Relaxed surfaces of Rb2Tl2V2O7 (P-3m1)

Miller indices refer to the conventional cell with roughly a = 6.1 Å, c = 8.1 Å. A slab's termination, or an adsorbate's site, needn't be the most stable one. Unless it was free, the lattice is the bulk crystal's, which may come from another functional.

A (01-11) slab (21 O, 6 Rb, 6 Tl and 6 V atoms), relaxed in r2SCAN:
39
Lattice="5.9599 0 0 -2.98 9.451 0 0 0 28.4431" pbc="T T F"
Tl 0 2.721 7.829
O 1.575 4.467 8.037
O 4.384 4.467 8.037
V 2.98 4.386 8.964
Rb 0 6.468 9.567
O 0 9.407 9.809
O 2.98 2.842 9.877
O 2.98 5.714 10.029
Rb 2.98 8.679 10.408
V 2.98 1.283 10.808
Tl 0 3.12 11.679
O 1.586 1.271 11.785
O 4.374 1.271 11.785
O -1.387 7.182 12.306
O 1.387 7.182 12.306
Tl 2.98 5.302 12.423
V 0 7.161 13.269
Rb 2.98 9.327 13.965
O 0 2.802 14.107
O 0 5.638 14.222
O 0 8.473 14.336
Rb 2.98 1.948 14.478
V 0 4.114 15.175
Tl 2.98 5.973 16.02
O 1.387 4.093 16.137
O 4.573 4.093 16.137
O 1.394 0.553 16.658
O 4.566 0.553 16.658
Tl 0 8.155 16.764
V 0 0.542 17.635
Rb 2.98 2.596 18.035
O 2.98 5.562 18.414
O 0 1.869 18.634
O 2.98 8.433 18.566
Rb 0 4.807 18.876
V 2.98 6.889 19.48
O -1.575 6.808 20.406
O 1.575 6.808 20.406
Tl 0 8.555 20.614

A (0001) slab (14 O, 4 Rb, 4 Tl and 4 V atoms), relaxed in r2SCAN:
26
Lattice="5.9599 0 0 -2.98 5.1614 0 0 0 30.3334" pbc="T T F"
Rb 2.98 1.72 8.108
O 0 1.591 8.846
O -1.602 4.366 8.846
O 1.602 4.366 8.846
V 0 0 9.405
Tl 0 3.441 10.427
O 0 0 11.208
Tl 2.98 1.72 11.933
V 0 0 13.005
O 1.387 0.801 13.545
O 4.573 0.801 13.545
O 2.98 3.56 13.545
Rb 0 3.441 14.458
Rb 2.98 1.72 15.876
O 0 1.601 16.789
O -1.593 4.361 16.789
O 1.593 4.361 16.789
V 0 0 17.328
Tl 0 3.441 18.4
O 0 0 19.126
Tl 2.98 1.72 19.907
V 0 0 20.928
O 1.378 0.795 21.487
O 4.582 0.795 21.487
O 2.98 3.571 21.487
Rb 0 3.441 22.225

A (10-10) slab (14 O, 4 Rb, 4 Tl and 4 V atoms), relaxed in r2SCAN:
26
Lattice="5.9599 0 0 0 7.9172 0 0 0 24.5024" pbc="T T F"
Rb 0 4.614 8.129
O 2.98 5.592 8.079
Tl 0 0.613 8.219
O 1.554 2.311 8.893
O 4.406 2.311 8.893
V 2.98 6.12 9.633
O 2.98 0.029 9.674
V 2.98 1.803 9.66
O 1.575 5.581 10.442
O 4.385 5.581 10.442
O 2.98 2.34 11.268
Tl 0 7.155 11.416
Rb 0 3.236 11.464
Rb 2.98 4.681 13.038
Tl 2.98 0.762 13.086
O 0 5.577 13.235
O 1.405 2.336 14.061
O 4.555 2.336 14.061
V 0 6.114 14.842
O 0 7.889 14.829
V 0 1.798 14.869
O 1.426 5.606 15.609
O 4.534 5.606 15.609
Tl 2.98 7.304 16.283
O 0 2.325 16.423
Rb 2.98 3.303 16.373

A (01-12) slab (28 O, 8 Rb, 8 Tl and 8 V atoms), relaxed in r2SCAN:
52
Lattice="5.9599 0 0 0 13.0093 0 0 0 30.0089" pbc="T T F"
O 1.568 4.967 7.999
O 4.392 4.967 7.999
Tl 0 3.244 8.313
V 2.98 5.154 8.908
Rb 0 7.345 8.868
O 2.98 6.715 9.549
O 2.98 3.941 10.231
O 1.373 9.033 11.089
O 4.587 9.033 11.089
O 2.98 1.276 11.25
V 2.98 2.879 11.691
Tl 2.98 7.338 11.837
Tl 0 4.934 11.864
Rb 2.98 11.486 11.921
Rb 0 0.863 11.981
V 0 9.349 12.003
O 0 10.977 12.498
O 1.585 3.237 12.603
O 4.374 3.237 12.603
O 0 8.274 13.45
O 0 5.527 14.243
O 1.594 0.065 14.262
O 4.366 0.065 14.262
V 0 7.114 14.825
Rb 2.98 4.803 14.885
Tl 0 11.352 14.956
Rb 0 2.665 15.124
Tl 2.98 9.126 15.053
V 2.98 0.354 15.184
O 1.386 7.404 15.747
O 4.574 7.404 15.747
O 2.98 1.942 15.766
O 2.98 12.204 16.559
O 1.395 4.232 17.406
O 4.565 4.232 17.406
O 2.98 9.501 17.511
Rb 2.98 6.606 18.028
V 2.98 11.129 18.006
Tl 2.98 2.535 18.145
Rb 0 8.992 18.087
Tl 0 0.13 18.172
V 0 4.59 18.318
O 0 6.193 18.759
O 1.607 11.445 18.92
O 4.353 11.445 18.92
O 0 3.528 19.778
O 0 0.753 20.46
Rb 2.98 0.124 21.141
V 0 2.315 21.101
Tl 2.98 4.224 21.696
O 1.412 2.501 22.01
O 4.548 2.501 22.01

A (02-21) slab (35 O, 10 Rb, 10 Tl and 10 V atoms), relaxed in r2SCAN:
65
Lattice="5.9599 0 0 -2.98 16.6543 0 0 0 29.4279" pbc="T T F"
Tl 0 2.05 7.864
O 1.573 3.709 8.453
O 4.387 3.709 8.453
O 0 15.693 8.951
V 2.98 3.424 9.336
Rb 2.98 14.729 9.312
O 2.98 1.732 9.905
V 0 16.61 10.311
Rb 0 5.22 10.454
Tl 2.98 10.893 10.626
O 2.98 4.463 10.686
O -1.422 12.71 10.79
O 1.422 12.71 10.79
O -1.404 16.29 11.234
O 1.404 16.29 11.234
O 0 7.938 11.483
Tl 0 1.446 11.606
V 0 12.43 11.669
Rb 2.98 7.114 11.861
O 0 10.716 12.162
V 0 8.994 12.761
Tl 2.98 3.355 12.867
Rb 2.98 14.38 12.924
O 0 13.396 13.062
O 1.387 5.197 13.277
O 4.573 5.197 13.277
O -1.394 8.77 13.709
O 1.394 8.77 13.709
O 0 0.488 13.861
Rb 0 16.23 13.976
Tl 2.98 10.567 14.142
V 0 4.92 14.197
O 0 3.199 14.714
V 0 1.479 15.231
Tl 0 12.486 15.286
Rb 2.98 6.822 15.452
O 0 5.91 15.567
O -1.586 14.282 15.719
O 1.586 14.282 15.719
O 1.387 1.202 16.151
O 4.573 1.202 16.151
O 2.98 9.657 16.366
Rb 0 8.673 16.504
Tl 2.98 3.044 16.561
V 2.98 14.058 16.667
O 2.98 12.337 17.266
Rb 0 15.939 17.567
Tl 0 4.953 17.822
V 2.98 10.623 17.759
O 2.98 15.115 17.945
O 1.576 6.762 18.194
O 4.384 6.762 18.194
O -1.558 10.343 18.638
O 1.558 10.343 18.638
O 2.98 1.936 18.742
Tl 0 12.159 18.802
Rb 0 1.179 18.974
V 2.98 6.442 19.117
O 2.98 4.667 19.523
V 2.98 2.974 20.092
Rb 0 8.323 20.116
O 2.98 7.36 20.477
O 1.573 2.689 20.975
O 4.387 2.689 20.975
Tl 0 4.349 21.564

A (01-13) slab (35 O, 10 Rb, 10 Tl and 10 V atoms), relaxed in r2SCAN:
65
Lattice="5.9599 0 0 -2.98 17.3909 0 0 0 30.1919" pbc="T T F"
O 1.567 4.982 7.98
O 4.393 4.982 7.98
Rb 0 7.491 8.405
Tl 0 3.364 8.641
V 2.98 5.34 8.835
O 2.98 6.994 9.165
O -1.38 9.57 10.265
O 1.38 9.57 10.265
O 2.98 4.403 10.365
Rb 2.98 12.152 10.727
V 0 10.023 11.116
Tl 2.98 8.038 11.304
O 0 11.696 11.357
Tl 0 5.694 11.807
O 2.98 1.971 11.863
V 2.98 3.629 11.997
O -1.61 14.181 12.642
O 1.61 14.181 12.642
Rb 0 1.704 12.66
O 0 9.189 12.716
O 1.585 4.149 12.826
O 4.375 4.149 12.826
Rb 0 16.745 13.077
V 2.98 14.635 13.505
Tl 0 12.622 13.595
O 2.98 16.32 13.729
O 0 6.686 14.054
Tl 2.98 10.388 14.135
V 0 8.358 14.303
Rb 2.98 6.12 14.777
O 1.593 1.347 15.047
O 4.367 1.347 15.047
O -1.387 8.835 15.145
O 1.387 8.835 15.145
O 2.98 13.787 15.096
Rb 0 4.063 15.415
V 2.98 1.824 15.889
O 2.98 3.497 16.138
Tl 2.98 17.185 16.057
O 2.98 11.253 16.463
Tl 0 14.951 16.597
V 2.98 12.938 16.687
Rb 0 10.829 17.115
O 1.395 6.033 17.366
O 4.565 6.033 17.366
O 2.98 0.994 17.475
Rb 2.98 8.478 17.532
O -1.61 13.393 17.55
O 1.61 13.393 17.55
V 0 6.554 18.195
O 0 8.211 18.328
Tl 2.98 4.488 18.385
O 0 15.878 18.834
Tl 0 2.145 18.888
V 2.98 0.16 19.076
Rb 2.98 15.421 19.465
O 0 5.78 19.827
O 1.6 0.613 19.927
O 4.36 0.613 19.927
O 0 3.188 21.026
V 0 4.842 21.357
Tl 2.98 6.819 21.551
Rb 2.98 2.691 21.787
O 1.413 5.2 22.211
O 4.547 5.2 22.211

A (03-31) slab (49 O, 14 Rb, 14 Tl and 14 V atoms), relaxed in r2SCAN:
91
Lattice="5.9599 0 0 -2.98 24.3058 0 0 0 29.6526" pbc="T T F"
Tl 0 1.788 7.86
O 1.574 3.364 8.642
O 4.386 3.364 8.642
O 0 22.953 8.66
Rb 2.98 21.958 8.931
V 2.98 2.982 9.488
O 2.98 1.237 9.865
Tl 2.98 18.013 9.869
V 0 23.737 10.101
O -1.423 19.805 10.2
O 1.423 19.805 10.2
O 0 15.072 10.401
Rb 2.98 14.126 10.657
Rb 0 4.642 10.798
O 2.98 3.864 10.945
O -1.404 23.331 10.989
O 1.404 23.331 10.989
V 0 19.457 11.055
O 0 17.719 11.434
Tl 0 0.781 11.552
Tl 2.98 10.22 11.586
V 0 15.928 11.799
O -1.425 12.021 11.899
O 1.425 12.021 11.899
O 0 7.234 12.097
Rb 2.98 6.371 12.392
O 0 20.308 12.523
Rb 2.98 21.256 12.484
V 0 11.667 12.749
O -1.404 15.572 12.707
O 1.404 15.572 12.707
Tl 2.98 2.536 13
O 0 9.918 13.088
Tl 2.98 17.318 13.304
V 0 8.139 13.487
O 1.387 4.323 13.602
O 4.572 4.323 13.602
Rb 0 22.993 13.716
O 2.98 23.897 13.697
O 0 12.508 14.219
Rb 2.98 13.479 14.214
O 1.394 7.812 14.403
O 4.566 7.812 14.403
V 0 3.955 14.489
Tl 0 19.137 14.617
O 0 2.192 14.826
Tl 2.98 9.553 15.036
V 0 0.429 15.164
O -1.586 20.878 15.25
O 1.586 20.878 15.25
Rb 0 15.212 15.439
O 2.98 16.182 15.434
Rb 2.98 5.697 15.936
O 0 4.793 15.956
O 1.387 0.061 16.051
O 4.572 0.061 16.051
V 2.98 20.551 16.166
Tl 0 11.372 16.349
O 2.98 18.772 16.565
Tl 2.98 1.848 16.652
O -1.576 13.118 16.946
O 1.576 13.118 16.946
V 2.98 17.023 16.904
O 2.98 8.382 17.129
Rb 0 7.434 17.169
Rb 0 22.319 17.26
O 2.98 21.456 17.555
O -1.555 16.669 17.753
O 1.555 16.669 17.753
V 2.98 12.762 17.853
Tl 0 3.603 18.101
Tl 0 18.47 18.067
O 2.98 10.971 18.218
V 2.98 9.233 18.597
O 2.98 0.521 18.708
O 1.576 5.359 18.664
O 4.384 5.359 18.664
Rb 2.98 24.048 18.854
Rb 0 14.564 18.996
O 2.98 13.618 19.252
O 1.557 8.885 19.452
O 4.403 8.885 19.452
V 2.98 4.953 19.551
O 2.98 3.147 19.787
Tl 0 10.677 19.783
V 2.98 1.403 20.165
Rb 0 6.732 20.721
O 1.574 1.02 21.011
O 4.386 1.02 21.011
O 2.98 5.737 20.993
Tl 0 2.597 21.793
